Relaxed crystal structures

LiNb3O6 (C2/m), relaxed in r2SCAN:
{"group": "I2/m", "cell": {"a": 7.08, "b": 10.16, "c": 6.488, "beta": 89.92}, "sites": [["Li", "4i", 0.4743, 0, 0.2828], ["Nb", "4i", 0.0001, 0, 0.201], ["Nb", "8j", 0.2294, 0.2214, -0.0009], ["O", "8j", 0.197, 0.1336, 0.2746], ["O", "8j", 0.8078, 0.1354, 0.2757], ["O", "4g", 0, 0.3353, 0], ["O", "4h", 0.5, 0.1617, 0]]}

ScNbO3 (Imm2), relaxed in r2SCAN:
{"group": "Imm2", "cell": {"a": 6.655, "b": 7.038, "c": 10.097}, "sites": [["Sc", "4c", 0.2474, 0, 0.5], ["Nb", "4c", 0.1965, 0, -0.008], ["Nb", "4d", 0, 0.2175, 0.2228], ["Sc", "4d", 0, 0.2376, 0.7646], ["O", "8e", 0.2649, 0.1998, 0.129], ["O", "8e", 0.2773, 0.2058, 0.868], ["O", "2a", 0, 0, 0.3533], ["O", "2a", 0, 0, 0.6285], ["O", "2b", 0, 0.5, 0.1372], ["O", "2b", 0, 0.5, 0.8678]]}
